Relaxed structures from a DFT study of a Si dangling bond (backed by two O and one Si) near the interface of SiO2 on Si(110)

They can include metastable forms and reference structures, such as a clean host or a free molecule. Learned potentials proposed many of the starting structures, and made any amorphous part.

A reaction's end (H6O73Si152), relaxed in r2SCAN:
231
Lattice="10.8886 0 0 0 11.5491 0 -0.1241 0.8352 31.0585" pbc="T T T"
Si 1.525 4.096 0.529
Si 1.504 0.317 0.606
Si 7.93 2.159 0.618
Si 7.963 6.081 0.635
Si 2.869 6.046 0.674
Si 1.44 7.898 0.663
Si 2.727 9.869 0.696
Si 6.633 0.208 0.828
Si 2.91 2.2 0.761
Si 6.675 4.132 0.841
Si 8.075 9.925 0.802
Si 6.692 8.035 0.856
Si 9.506 2.2 2.425
Si 0.033 4.115 2.429
Si 9.523 6.039 2.443
Si 0.017 0.298 2.486
Si -0.003 7.958 2.539
Si 9.546 9.909 2.615
Si 4.073 6.04 2.692
Si 3.996 9.884 2.685
Si 5.349 0.249 2.757
Si 4.053 2.206 2.783
Si 5.402 4.118 2.774
Si 5.384 7.993 2.771
Si 8.187 2.195 4.442
Si 8.189 6.041 4.449
Si 1.295 0.281 4.5
Si 1.289 4.126 4.469
Si 1.301 7.964 4.515
Si 8.181 9.9 4.548
Si 6.819 0.271 4.57
Si 2.638 2.205 4.612
Si 6.837 4.12 4.59
Si 2.656 6.043 4.55
Si 6.83 7.97 4.594
Si 2.638 9.897 4.571
Si 10.855 0.274 6.448
Si 9.5 2.196 6.412
Si 10.849 4.126 6.42
Si 9.495 6.05 6.42
Si 10.854 7.968 6.449
Si 5.425 0.277 6.472
Si 4.057 2.203 6.488
Si 5.434 4.121 6.482
Si 4.059 6.041 6.453
Si 5.426 7.969 6.486
Si 4.057 9.899 6.462
Si 9.505 9.897 6.482
Si 8.137 2.198 8.348
Si 1.342 0.273 8.372
Si 6.772 0.275 8.398
Si 2.698 2.201 8.402
Si 1.334 4.124 8.351
Si 6.776 4.121 8.404
Si 2.704 6.045 8.377
Si 8.131 6.05 8.353
Si 1.346 7.97 8.358
Si 6.769 7.973 8.418
Si 2.706 9.898 8.394
Si 8.13 9.898 8.393
Si 4.048 2.199 10.326
Si 9.503 2.196 10.273
Si -0.028 4.126 10.28
Si 5.413 4.12 10.323
Si 4.057 6.046 10.308
Si 9.5 6.052 10.271
Si -0.019 7.973 10.274
Si 5.415 7.974 10.347
Si 4.055 9.899 10.333
Si 9.507 9.896 10.302
Si -0.022 11.821 10.301
Si 5.411 11.825 10.319
Si 2.684 2.197 12.243
Si 8.139 2.194 12.199
Si 1.328 4.128 12.215
Si 6.78 4.121 12.236
Si 2.698 6.049 12.226
Si 8.135 6.049 12.197
Si 1.34 7.976 12.195
Si 8.146 9.901 12.225
Si 1.328 11.817 12.243
Si 6.78 11.815 12.23
Si 6.78 7.983 12.274
Si 2.699 9.901 12.264
Si 4.076 2.182 14.14
Si 9.507 2.191 14.111
Si -0.034 4.12 14.14
Si 4.081 6.064 14.139
Si 9.49 6.055 14.112
Si -0.044 7.977 14.085
Si 5.42 4.115 14.163
Si 5.416 7.992 14.214
Si 4.038 9.904 14.223
Si 9.487 9.896 14.156
Si -0.029 11.818 14.175
Si 5.428 11.816 14.16
Si 1.448 4.106 15.978
Si 2.693 6.075 16.022
Si 8.095 6.065 16.008
Si 1.262 7.971 16.014
Si 2.764 2.165 16.076
Si 8.203 2.197 16.054
Si 6.786 4.107 16.083
Si 8.096 9.887 16.067
Si 1.317 11.847 16.123
Si 6.782 11.836 16.089
Si 6.703 7.984 16.204
Si 2.65 9.886 16.162
Si 9.521 5.93 17.844
Si 0.183 4.19 17.901
Si 10.697 7.969 17.908
Si 4.108 2.179 18.023
Si 9.63 2.332 17.96
Si 5.426 4.123 18.03
Si 3.983 6 17.987
Si 9.432 9.974 17.985
Si 5.42 11.776 18.023
Si -0.043 11.826 18.078
Si 5.271 7.932 18.167
Si 3.944 9.944 18.175
H 1.009 7.927 18.811
O 8.564 2.768 19.148
O 8.572 5.521 19.133
H 3.192 2.188 19.204
O 3.038 5.997 19.334
O 8.504 10.096 19.34
O 6.346 4.151 19.41
O 0.975 4.37 19.351
O 6.383 11.69 19.358
O 0.831 11.574 19.451
O 6.08 7.659 19.596
O 3.06 10.203 19.556
Si 7.933 4.15 19.723
Si 1.875 5.375 20.267
Si 7.412 10.838 20.265
Si 1.726 10.61 20.409
Si 0.035 7.911 20.683
O 1.015 6.587 20.895
O 0.999 9.241 20.863
Si 6.105 8.169 21.125
O 6.66 9.688 21.117
O 8.274 4.138 21.277
O 8.082 11.883 21.299
O 2.522 4.524 21.468
O 4.622 8.21 21.792
O 1.98 11.453 21.754
O 6.976 7.187 22.097
O 3.113 2.104 22.377
O 4.969 3.986 22.373
Si 3.373 3.694 22.531
Si 8.739 4.598 22.734
Si 7.71 0.83 22.794
O 6.621 2.015 22.797
O 9.2 6.16 22.81
Si 2.104 0.979 22.951
O 9.984 3.714 23.229
Si 8.103 7.269 23.275
O 0.727 1.689 23.427
Si 6.099 3.415 23.399
Si 4.443 8.333 23.399
O 8.416 8.863 23.443
O 9.05 1.269 23.554
O 7.39 4.37 23.622
O 7.024 11.165 23.578
O 3.199 9.273 23.775
Si 10.226 2.287 23.961
O 4.126 6.856 24.008
O 5.818 8.925 24.036
O 2.947 4.056 24.062
Si 7.229 9.708 24.198
O 2.702 11.777 24.261
O 0.783 10.091 24.614
H 0.347 9.24 24.693
O 5.354 3.27 24.841
O 7.829 6.848 24.838
Si 2.384 10.267 24.762
Si 3.905 3.796 25.353
Si 3.614 6.692 25.54
O 10.133 2.535 25.568
O 2.009 6.95 25.631
O 7.599 9.913 25.759
O 10.294 7.167 25.909
O 9.088 4.887 26.124
O 4.009 5.229 26.111
Si 8.816 6.481 26.073
H 6.702 0.707 26.284
O 3.263 2.676 26.308
O 2.853 10.016 26.298
O 4.369 7.843 26.374
Si 9.469 3.437 26.736
Si 0.812 7.026 26.711
Si 6.776 10.883 26.782
O 5.304 10.283 26.953
Si 4.07 9.277 27.066
O 8.127 2.8 27.396
O 8.141 7.04 27.427
O 1.369 1.296 27.572
Si 2.647 2.266 27.73
O 0.877 5.74 27.66
O 1.026 8.291 27.68
O 10.476 3.571 28.002
O 7.477 10.851 28.24
O 9.861 12.014 28.345
O 2.176 3.614 28.505
O 9.692 9.411 28.491
O 3.735 1.467 28.627
Si 0.795 4.45 28.606
O 3.857 8.902 28.629
O 7.37 4.95 28.701
Si 0.538 12.113 28.745
O 5.925 2.831 28.842
Si 7.446 3.352 28.761
Si 7.415 6.549 28.778
Si 0.366 9.168 28.847
O 5.908 7.144 28.857
O 1.114 10.605 28.918
Si 8.934 10.79 28.883
Si 4.759 7.993 29.629
Si 4.805 2.046 29.69
O 8.298 2.909 30.082
O 8.294 6.979 30.084
O 0.669 1.325 30.172
O 0.557 4.866 30.152
O 0.481 8.494 30.309
O 3.762 6.991 30.424
O 5.531 0.882 30.544
O 8.862 10.868 30.491
O 5.514 8.993 30.647
H 3.544 10.704 30.612
O 4.012 3.028 30.703
H 5.59 5.03 30.769

A reaction's end (H6O73Si152), relaxed in HSE06:
231
Lattice="10.8886 0 0 0 11.5491 0 -0.1241 0.8352 31.0585" pbc="T T T"
Si 1.526 4.092 0.545
Si 1.511 0.313 0.638
Si 7.931 2.164 0.647
Si 2.868 6.045 0.688
Si 7.96 6.083 0.652
Si 1.442 7.898 0.685
Si 2.73 9.866 0.73
Si 2.913 2.2 0.787
Si 8.062 9.93 0.816
Si 6.627 0.217 0.851
Si 6.676 4.135 0.866
Si 6.686 8.035 0.873
Si 9.507 2.201 2.447
Si 0.031 4.116 2.441
Si 0.014 0.298 2.506
Si 9.521 6.039 2.458
Si -0.007 7.958 2.553
Si 9.544 9.909 2.622
Si 4.072 6.039 2.706
Si 3.998 9.884 2.712
Si 5.347 0.251 2.779
Si 4.058 2.209 2.804
Si 5.404 4.121 2.797
Si 5.381 7.992 2.788
Si 1.295 0.282 4.514
Si 8.187 2.196 4.457
Si 1.288 4.127 4.478
Si 8.19 6.041 4.46
Si 1.299 7.964 4.525
Si 6.822 0.271 4.584
Si 2.635 2.207 4.624
Si 6.84 4.121 4.606
Si 2.653 6.043 4.56
Si 6.831 7.969 4.605
Si 2.636 9.897 4.589
Si 8.182 9.899 4.556
Si 9.501 2.196 6.421
Si 10.848 4.127 6.426
Si 9.497 6.05 6.426
Si 5.425 0.278 6.479
Si 10.854 0.274 6.456
Si 4.058 2.203 6.493
Si 5.432 4.122 6.49
Si 4.06 6.042 6.457
Si 5.425 7.969 6.493
Si 10.853 7.968 6.455
Si 4.059 9.899 6.472
Si 9.506 9.897 6.487
Si 1.344 0.273 8.374
Si 6.774 0.276 8.4
Si 2.697 2.201 8.402
Si 8.136 2.199 8.35
Si 1.336 4.125 8.351
Si 6.777 4.122 8.406
Si 2.704 6.045 8.378
Si 8.13 6.05 8.353
Si 1.348 7.971 8.358
Si 6.77 7.973 8.42
Si 2.706 9.898 8.398
Si 8.129 9.898 8.394
Si 5.411 0.277 10.316
Si 4.049 2.199 10.321
Si 9.505 2.197 10.27
Si -0.028 4.127 10.275
Si 5.413 4.121 10.319
Si 4.059 6.047 10.304
Si 9.502 6.052 10.266
Si -0.02 7.973 10.268
Si 5.415 7.975 10.346
Si 4.058 9.899 10.331
Si 9.508 9.896 10.298
Si -0.022 11.821 10.297
Si 2.681 2.197 12.232
Si 8.139 2.195 12.19
Si 1.329 4.13 12.207
Si 6.782 4.122 12.226
Si 2.698 6.05 12.217
Si 8.136 6.05 12.187
Si 1.343 7.977 12.183
Si 8.146 9.901 12.217
Si 1.329 11.816 12.234
Si 6.783 11.815 12.222
Si 6.782 7.983 12.268
Si 2.7 9.902 12.257
Si 4.077 2.182 14.122
Si 9.51 2.192 14.097
Si -0.033 4.122 14.128
Si 5.417 4.116 14.145
Si 4.083 6.066 14.124
Si 9.492 6.057 14.096
Si -0.042 7.979 14.068
Si 9.489 9.895 14.144
Si 5.427 11.818 14.146
Si 5.417 7.993 14.204
Si 4.04 9.905 14.21
Si -0.029 11.818 14.162
Si 8.205 2.198 16.035
Si 1.455 4.108 15.959
Si 2.697 6.076 16.006
Si 8.09 6.067 15.983
Si 1.266 7.972 15.993
Si 8.091 9.888 16.049
Si 2.768 2.165 16.055
Si 6.791 4.106 16.053
Si 2.65 9.889 16.144
Si 1.321 11.849 16.102
Si 6.785 11.838 16.068
Si 6.699 7.985 16.193
Si 9.519 5.932 17.812
Si 9.64 2.338 17.934
Si 0.187 4.198 17.879
Si 10.687 7.974 17.862
Si 4.119 2.179 17.994
Si 5.437 4.12 17.997
Si 3.991 5.993 17.968
Si 9.429 9.98 17.963
Si 5.425 11.773 18
Si -0.04 11.828 18.052
Si 5.264 7.933 18.158
Si 3.942 9.95 18.157
H 0.96 7.926 18.807
O 8.585 2.772 19.127
O 8.578 5.518 19.102
H 3.208 2.194 19.177
O 0.969 4.385 19.329
O 3.053 5.968 19.316
O 8.518 10.111 19.325
O 6.384 11.677 19.333
O 6.36 4.142 19.37
O 0.828 11.575 19.424
O 3.06 10.224 19.533
O 6.063 7.664 19.591
Si 7.943 4.15 19.694
Si 1.88 5.374 20.249
Si 7.415 10.838 20.247
Si 1.723 10.616 20.384
Si 0.04 7.911 20.715
O 1.01 9.242 20.83
O 1.041 6.598 20.873
Si 6.108 8.171 21.12
O 6.672 9.683 21.095
O 8.274 4.143 21.249
O 8.066 11.887 21.287
O 2.508 4.519 21.455
O 1.95 11.455 21.736
O 4.632 8.218 21.797
O 6.979 7.193 22.092
O 3.07 2.101 22.36
O 4.945 3.958 22.356
Si 3.349 3.683 22.518
Si 8.717 4.591 22.713
Si 7.694 0.818 22.785
O 6.608 2.002 22.796
O 9.186 6.147 22.802
Si 2.07 0.973 22.938
O 9.948 3.696 23.221
Si 8.102 7.262 23.274
O 0.696 1.677 23.425
Si 6.078 3.403 23.382
Si 4.449 8.337 23.4
O 8.419 8.853 23.443
O 9.028 1.252 23.556
O 7.359 4.37 23.585
O 7.012 11.147 23.558
O 3.221 9.292 23.772
Si 10.197 2.277 23.959
O 4.104 6.869 24.007
O 5.829 8.905 24.041
O 2.937 4.045 24.051
Si 7.233 9.701 24.192
O 2.681 11.78 24.245
O 0.8 10.069 24.623
H 0.374 9.219 24.722
O 5.341 3.267 24.827
O 7.841 6.842 24.839
Si 2.396 10.271 24.761
Si 3.895 3.793 25.34
Si 3.603 6.693 25.539
O 10.105 2.534 25.564
O 2 6.947 25.651
O 7.609 9.926 25.745
O 10.291 7.153 25.937
O 9.072 4.882 26.135
O 4.002 5.227 26.09
Si 8.811 6.474 26.085
H 6.683 0.706 26.27
O 3.259 2.681 26.305
O 2.883 10.026 26.291
O 4.362 7.835 26.377
Si 9.466 3.438 26.745
Si 0.809 7.029 26.736
Si 6.786 10.886 26.773
O 5.329 10.261 26.964
Si 4.085 9.271 27.067
O 8.139 2.803 27.432
O 8.129 7.032 27.436
O 1.388 1.296 27.603
Si 2.66 2.276 27.735
O 0.885 5.761 27.701
O 1.018 8.303 27.69
O 10.493 3.582 27.989
O 7.503 10.872 28.219
O 9.883 12.019 28.377
O 2.186 3.625 28.5
O 9.7 9.422 28.522
O 3.759 1.492 28.627
Si 0.805 4.453 28.616
O 3.872 8.897 28.63
O 7.38 4.953 28.729
Si 7.46 3.359 28.795
Si 7.414 6.549 28.795
Si 0.559 12.112 28.774
O 5.941 2.843 28.883
O 5.906 7.135 28.876
Si 0.373 9.175 28.868
O 1.128 10.605 28.94
Si 8.942 10.802 28.896
Si 4.759 7.99 29.64
Si 4.81 2.06 29.711
O 8.308 2.924 30.117
O 8.286 6.982 30.102
O 0.69 1.315 30.202
O 0.569 4.844 30.166
O 0.495 8.501 30.326
O 3.755 7 30.438
O 8.829 10.878 30.498
O 5.524 0.897 30.571
H 3.548 10.703 30.648
O 4.002 3.03 30.72
O 5.514 8.983 30.662
H 5.589 5.027 30.797
